Relaxed surfaces of MnTa4Si3 (I4/mcm)

Miller indices refer to the conventional cell with roughly a = 6.3 Å, c = 11.7 Å. A slab's termination, or an adsorbate's site, needn't be the most stable one. Unless it was free, the lattice is the bulk crystal's, which may come from another functional.

A (112) slab (6 Mn, 18 Si and 24 Ta atoms), relaxed in r2SCAN with the first 16 atoms held:
48
Lattice="7.5145 0 0 0 8.9461 0 0 0 24.8456" pbc="T T F"
Ta 1.025 6.71 11.044
Si 2.426 0 11.163
Si 2.426 4.473 11.163
Si 6.183 5.52 11.163
Si 6.183 7.899 11.163
Ta 3.827 6.71 11.281
Si 5.475 2.237 12.118
Ta 0.133 0.739 12.248
Ta 0.133 3.734 12.248
Ta 2.947 2.237 12.469
Mn 4.852 0 12.96
Mn 4.852 4.473 12.96
Ta 6.756 6.71 13.451
Ta 2.056 5.212 13.672
Ta 2.056 8.207 13.672
Si 4.228 6.71 13.801
Si 1.323 1.028 7.433
Si 1.323 3.445 7.433
Si 5.18 0.03 7.639
Si 5.18 4.443 7.64
Ta 3.709 2.236 7.691
Ta 6.563 2.237 7.856
Si 0.697 6.71 8.327
Ta 2.814 5.184 8.674
Ta 2.814 8.236 8.674
Ta 5.611 6.71 8.885
Mn 7.512 4.492 9.313
Mn 7.512 8.927 9.313
Ta 1.893 2.237 9.815
Ta 4.726 0.757 10.133
Ta 4.726 3.716 10.133
Si 6.911 2.237 10.265
Ta 5.862 2.237 14.591
Si 7.308 4.476 14.746
Si 7.308 8.944 14.746
Si 3.502 1.057 14.763
Si 3.502 3.416 14.763
Ta 1.173 2.237 14.863
Ta 5.004 5.178 15.745
Ta 5.004 8.241 15.744
Ta 0.146 6.71 16.078
Si 2.804 6.71 16.098
Mn 2.001 0.049 16.417
Mn 2.001 4.424 16.417
Ta 4.232 2.237 16.965
Ta 6.895 0.918 17.084
Ta 6.895 3.555 17.083
Si 1.637 2.236 17.629

A (213) slab (10 Mn, 30 Si and 40 Ta atoms, net moment 3.6 μB), relaxed in r2SCAN with the first 26 atoms held:
80
Lattice="7.5145 0 0 2.6626 13.8922 0 0 0 25.8942" pbc="T T F"
Si 7.278 11.567 10.922
Mn 2.189 6.782 11.501
Si 4.615 1.996 12.079
Ta 4.985 12 12.161
Si 0.858 3.008 12.35
Ta 6.908 7.311 12.38
Si 2.813 13.481 12.424
Ta 3.214 4.187 12.543
Ta 4.094 8.815 12.554
Mn 2.189 11.102 12.658
Ta 6.016 4.126 12.772
Ta 7.799 13.39 12.762
Ta 2.322 1.002 12.936
Si 9.08 8.724 12.892
Si 8.372 5.305 12.965
Si 4.615 6.317 13.236
Ta 6.908 10.205 13.155
Mn 7.041 1.531 13.815
Si 4.615 10.637 14.394
Ta 2.322 6.75 14.476
Ta 4.245 2.06 14.694
Si 7.664 8.23 14.738
Si 8.372 11.649 14.665
Ta 1.431 3.564 14.868
Ta 3.214 12.828 14.858
Mn 7.041 5.852 14.972
Si 5.513 10.086 7.544
Si 2.563 12.44 7.529
Si 6.124 13.446 7.565
Ta 7.688 8.694 7.767
Si 3.572 1.881 8.009
Ta 1.959 3.877 7.982
Si 4.247 5.362 8.014
Ta 6.927 5.494 8.009
Ta 5.878 0.572 8.149
Mn 5.051 7.694 8.142
Ta 2.92 9.959 8.175
Ta 1.235 0.764 8.289
Ta 7.658 11.495 8.323
Si 7.184 2.867 8.364
Ta 2.033 6.781 8.641
Mn 4.841 12.014 9.142
Ta 4.98 3.312 9.682
Si 7.262 7.249 9.825
Si 3.558 8.248 10.033
Si 2.878 4.836 10.101
Ta 9.578 12.548 10.122
Ta 4.059 0.184 10.185
Ta 5.869 9.483 10.183
Mn 2.258 2.449 10.364
Ta 7.796 4.695 10.433
Ta 8.697 9.361 10.454
Si 1.568 0.07 10.617
Ta 4.989 6.211 10.612
Si 3.536 10.534 10.641
Ta 6.919 1.573 10.828
Ta 5.174 8.109 15.135
Ta 6.038 12.705 15.13
Si 6.352 3.455 15.223
Ta 2.33 9.639 15.206
Si 5.689 0.042 15.279
Si 1.98 1.042 15.494
Ta 4.27 4.959 15.487
Mn 7.065 10.185 16.166
Ta 7.2 1.505 16.674
Si 2.045 5.418 16.948
Ta 8.023 7.535 17.048
Ta 4.248 10.706 16.993
Mn 4.175 0.583 17.135
Ta 8.979 12.229 17.132
Ta 3.361 7.716 17.212
Ta 2.348 2.784 17.318
Si 5.682 6.461 17.294
Si 5.005 2.86 17.439
Ta 7.233 4.42 17.358
Ta 4.229 13.507 17.554
Si 5.799 8.788 17.756
Si 9.351 9.753 17.804
Si 6.396 12.099 17.771
Mn 4.106 4.941 18.307

A (001) slab (4 Mn, 12 Si and 16 Ta atoms), relaxed in r2SCAN with the first 12 atoms held:
32
Lattice="6.3259 0 0 0 6.3259 0 0 0 25.1535" pbc="T T F"
Si 0 0 10.469
Si 3.163 3.163 10.469
Ta 2.104 1.059 11.665
Ta 5.267 2.104 11.665
Ta 1.059 4.222 11.665
Ta 4.222 5.267 11.665
Mn 0 0 13.488
Si 4.004 0.841 13.488
Si 0.841 2.322 13.488
Mn 3.163 3.163 13.488
Si 5.485 4.004 13.488
Si 2.322 5.485 13.488
Si 2.319 0.846 7.317
Si 5.48 2.319 7.317
Si 0.846 4.007 7.317
Si 4.007 5.48 7.317
Mn 0 0 7.733
Mn 3.163 3.163 7.733
Ta 4.212 1.049 9.259
Ta 1.049 2.113 9.259
Ta 5.276 4.212 9.259
Ta 2.113 5.276 9.259
Ta 2.089 1.074 15.322
Ta 5.252 2.089 15.322
Ta 1.074 4.237 15.322
Ta 4.237 5.252 15.322
Si 0 0 16.546
Si 3.163 3.163 16.549
Ta 4.154 0.99 17.63
Ta 0.99 2.172 17.63
Ta 5.336 4.154 17.63
Ta 2.172 5.336 17.63

A (102) slab (10 Mn, 30 Si and 40 Ta atoms), relaxed in r2SCAN:
80
Lattice="6.3259 0 0 0 17.49 0 0 0 24.8101" pbc="T T F"
Si 5.328 2.886 7.281
Si 0.998 11.631 7.281
Ta 5.189 0.252 7.716
Ta 1.137 8.997 7.716
Si 0.004 6.677 7.914
Si 6.322 15.422 7.913
Ta 4.212 5.121 8.012
Ta 2.113 13.866 8.012
Mn 3.149 2.418 8.222
Mn 3.177 11.163 8.222
Si 0.84 1.764 8.279
Ta 4.312 8.265 8.325
Si 5.486 10.509 8.279
Ta 2.014 17.011 8.325
Ta 0.925 4.321 8.672
Ta 5.401 13.066 8.672
Ta 2.125 6.719 9.558
Ta 4.201 15.464 9.558
Si 3.927 0.617 9.734
Si 2.399 9.362 9.734
Ta 5.289 2.752 10.046
Ta 1.037 11.497 10.046
Mn 6.289 0.055 10.249
Si 3.117 4.301 10.165
Mn 0.037 8.8 10.249
Si 3.209 13.046 10.165
Ta 5.257 5.918 10.356
Ta 1.069 14.663 10.356
Ta 2.002 1.983 10.761
Si 4.041 8.113 10.843
Ta 4.324 10.728 10.761
Si 2.285 16.858 10.843
Ta 1.031 4.433 11.797
Si 0.86 7.065 11.801
Ta 5.294 13.178 11.797
Si 5.466 15.81 11.801
Ta 4.174 0.5 12.31
Ta 2.151 9.245 12.31
Si 6.279 2.085 12.405
Mn 3.163 6.457 12.405
Si 0.047 10.83 12.405
Mn 3.163 15.202 12.405
Ta 4.175 3.669 12.5
Ta 2.151 12.414 12.5
Si 5.466 5.849 13.009
Ta 5.294 8.481 13.013
Si 0.86 14.594 13.009
Ta 1.031 17.226 13.013
Ta 2.001 2.186 14.049
Si 2.284 4.801 13.967
Ta 4.324 10.931 14.049
Si 4.041 13.546 13.968
Ta 1.069 6.996 14.454
Ta 5.257 15.741 14.454
Mn 6.289 4.114 14.561
Si 3.209 8.614 14.645
Mn 0.036 12.859 14.561
Si 3.117 17.358 14.645
Ta 5.289 1.417 14.764
Ta 1.037 10.162 14.764
Si 3.927 3.552 15.076
Si 2.399 12.297 15.076
Ta 4.201 6.195 15.252
Ta 2.125 14.94 15.252
Ta 5.4 8.593 16.138
Ta 0.925 17.338 16.138
Si 0.84 2.405 16.532
Ta 2.014 4.649 16.485
Si 5.486 11.15 16.531
Ta 4.312 13.394 16.485
Mn 3.149 1.751 16.588
Mn 3.177 10.496 16.588
Ta 2.113 7.793 16.799
Ta 4.212 16.538 16.798
Si 6.322 6.237 16.897
Si 0.004 14.982 16.897
Ta 5.189 3.917 17.094
Ta 1.137 12.662 17.094
Si 5.328 1.283 17.529
Si 0.998 10.028 17.529

A (114) slab (10 Mn, 30 Si and 40 Ta atoms), relaxed in r2SCAN with the first 28 atoms held:
80
Lattice="8.9461 0 0 4.4731 10.7931 0 0 0 26.9004" pbc="T T F"
Ta 6.71 8.718 11.636
Si 3.426 5.232 11.79
Si 9.993 5.232 11.79
Ta 6.71 1.746 11.943
Si 6.71 4.246 12.455
Ta 11.183 7.493 12.462
Ta 0.739 0.504 12.781
Ta 3.734 0.504 12.781
Mn 4.473 3.378 13.041
Mn 8.946 3.378 13.041
Si 4.473 8.775 13.041
Si 8.946 8.775 13.041
Ta 5.212 6.251 13.3
Ta 8.207 6.251 13.3
Si 2.237 2.51 13.627
Ta 11.183 10.056 13.619
Ta 2.237 5.01 14.138
Si 5.52 1.524 14.292
Si 7.899 1.524 14.292
Ta 6.71 8.831 14.446
Si 2.237 0.538 14.957
Ta 6.71 3.785 14.965
Ta 3.734 7.59 15.284
Ta 9.685 7.59 15.284
Si 4.473 5.067 15.543
Si 8.946 5.067 15.543
Mn 4.473 10.464 15.543
Mn 8.946 10.464 15.543
Si 2.236 1.004 7.349
Ta 6.709 3.946 7.835
Si 4.495 5.29 7.862
Si 8.923 5.29 7.861
Ta 3.692 7.723 8.054
Ta 9.726 7.722 8.054
Mn 4.463 0.173 8.257
Mn 8.955 0.173 8.258
Si 11.182 9.947 8.257
Ta 3.691 2.832 8.392
Ta 9.727 2.832 8.392
Ta 6.709 6.567 8.71
Ta 6.71 1.613 9.134
Si 5.562 8.949 9.137
Si 7.857 8.949 9.138
Ta 2.236 5.395 9.284
Ta 2.236 0.399 9.963
Si 11.183 7.974 10.026
Ta 5.21 4.219 10.291
Ta 8.209 4.219 10.291
Si 4.483 1.667 10.55
Si 8.936 1.667 10.55
Mn 4.469 7.123 10.605
Mn 8.95 7.123 10.605
Ta 9.683 9.924 10.765
Ta 12.682 9.924 10.765
Ta 2.237 2.979 11.124
Si 6.71 6.228 11.156
Ta 3.742 2.548 15.786
Ta 9.677 2.548 15.785
Ta 6.71 6.339 16.163
Si 11.183 9.544 16.15
Ta 6.71 1.304 16.636
Si 5.512 8.59 16.758
Si 7.907 8.59 16.759
Ta 2.236 5.206 16.897
Ta 2.237 0.038 17.436
Ta 5.185 3.88 17.806
Ta 8.234 3.88 17.806
Si 11.183 7.64 17.849
Mn 4.521 6.705 17.967
Mn 8.898 6.704 17.967
Si 4.376 1.401 18.153
Si 9.043 1.401 18.152
Ta 9.615 9.758 18.206
Ta 12.752 9.757 18.207
Ta 2.237 2.898 18.365
Si 6.71 5.774 18.815
Ta 6.708 8.326 18.926
Ta 6.71 1.188 19.232
Si 3.413 5.074 19.318
Si 10.006 5.074 19.318

A (101) slab (8 Mn, 24 Si and 32 Ta atoms), relaxed in r2SCAN:
64
Lattice="6.3259 0 0 0 13.6327 0 0 0 26.1072" pbc="T T F"
Si 6.303 8.086 7.577
Si 0.886 4.202 7.89
Ta 1.932 6.496 7.95
Si 4.035 11.116 7.926
Ta 5.399 13.252 8.035
Ta 5.307 6 8.776
Mn 3.106 4.063 8.912
Mn 6.293 10.873 8.935
Ta 2.189 12.896 8.877
Ta 0.98 1.762 9.045
Ta 4.245 8.647 9.058
Si 5.415 3.462 9.298
Si 2.297 10.354 9.329
Ta 4.2 1.218 9.857
Ta 1.12 8.144 9.936
Si 3.168 6.49 10.212
Si 0.01 13.324 10.343
Ta 0.978 5.002 10.582
Ta 4.178 11.796 10.644
Si 2.314 2.816 10.872
Si 5.507 9.643 10.949
Ta 4.259 4.483 11.51
Mn 6.31 2.414 11.624
Ta 1.127 11.282 11.559
Ta 5.279 7.131 11.716
Mn 3.174 9.292 11.668
Ta 2.103 0.326 11.774
Si 4.003 2.022 12.36
Si 0.854 8.833 12.431
Ta 2.129 6.63 12.648
Ta 5.264 13.464 12.723
Si 0.011 5.083 13.031
Si 3.173 11.909 13.078
Ta 2.102 3.528 13.385
Ta 5.292 10.362 13.46
Si 0.84 1.337 13.748
Si 4.017 8.159 13.677
Ta 5.265 3.033 14.334
Mn 0.011 7.7 14.441
Ta 2.116 9.861 14.392
Mn 3.147 0.945 14.484
Ta 4.29 5.71 14.549
Ta 1.096 12.509 14.599
Si 5.477 0.544 15.236
Si 2.344 7.349 15.159
Ta 1.015 5.196 15.465
Ta 4.142 11.99 15.527
Si 3.173 3.668 15.765
Si 0.005 10.501 15.896
Ta 4.283 8.848 16.172
Ta 1.037 2.141 16.251
Si 5.46 6.638 16.78
Si 2.252 13.53 16.81
Ta 4.143 1.597 17.064
Ta 1.082 8.344 17.05
Ta 5.351 4.096 17.232
Mn 3.13 6.119 17.173
Mn 6.269 12.929 17.197
Ta 2.144 10.992 17.332
Ta 2.236 3.739 18.073
Si 0.873 5.876 18.182
Ta 5.096 10.496 18.158
Si 4.049 12.789 18.218
Si 3.14 8.906 18.531

A (103) slab (8 Mn, 24 Si and 32 Ta atoms, net moment 0.4 μB), relaxed in r2SCAN with the first 26 atoms held:
64
Lattice="6.3259 0 0 -3.1629 11.247 0 0 0 28.5276" pbc="T T F"
Si -0.841 5.201 11.749
Ta 2.104 8.664 11.706
Ta 2.104 1.37 12.026
Si 0 10.199 12.147
Ta -1.059 7.782 12.267
Si 2.322 3.951 12.544
Ta 5.267 0.488 12.587
Mn 0 3.242 12.996
Si 4.004 2.532 13.447
Ta 1.059 5.995 13.404
Ta -2.104 9.948 13.724
Si 3.163 7.531 13.845
Ta 4.222 5.114 13.965
Si 0.841 1.283 14.242
Ta 1.059 9.067 14.285
Mn 3.163 0.573 14.694
Ta 2.104 3.327 15.102
Si 2.322 11.111 15.145
Ta -1.059 7.28 15.423
Si 0 4.862 15.543
Ta 5.267 2.445 15.663
Si -0.841 9.861 15.94
Ta 2.104 6.398 15.983
Mn 3.163 9.152 16.392
Ta 1.059 0.658 16.8
Si 0.841 8.442 16.843
Si 4.091 0.742 7.441
Mn 0.039 0.179 8.166
Si -0.786 10.5 8.222
Ta 5.29 2.787 8.434
Si 3.146 4.269 8.606
Ta 2.149 6.627 8.89
Si 2.242 9.241 8.907
Ta 2.21 1.832 8.96
Ta -1.178 5.761 9.322
Mn 0.009 8.68 9.742
Si 4.033 7.961 9.891
Ta 4.225 0.07 10.031
Ta 1.066 4.064 10.275
Si 0.024 1.609 10.442
Ta -2.087 10.454 10.546
Ta 4.221 3.146 10.888
Si 0.78 6.642 10.873
Mn 3.148 5.971 11.371
Ta 4.266 4.624 17.164
Si 3.152 2.233 17.332
Ta 1.03 11.037 17.344
Si 4.005 7.194 17.61
Ta 0.969 3.731 17.721
Mn 0.012 6.414 18.023
Si 2.376 5.757 18.503
Ta -1.042 9.215 18.491
Ta 5.285 1.917 18.924
Si 3.111 10.733 18.872
Ta 2.07 8.34 19.104
Ta 2.005 1.039 19.426
Mn 3.122 3.695 19.633
Si -0.906 4.409 19.626
Ta 4.345 6.678 20.061
Ta 0.807 10.602 20.225
Si 0.91 3.142 20.47
Ta 1.027 5.808 20.501
Ta -1.992 9.697 20.847
Si 0.045 8.159 20.852
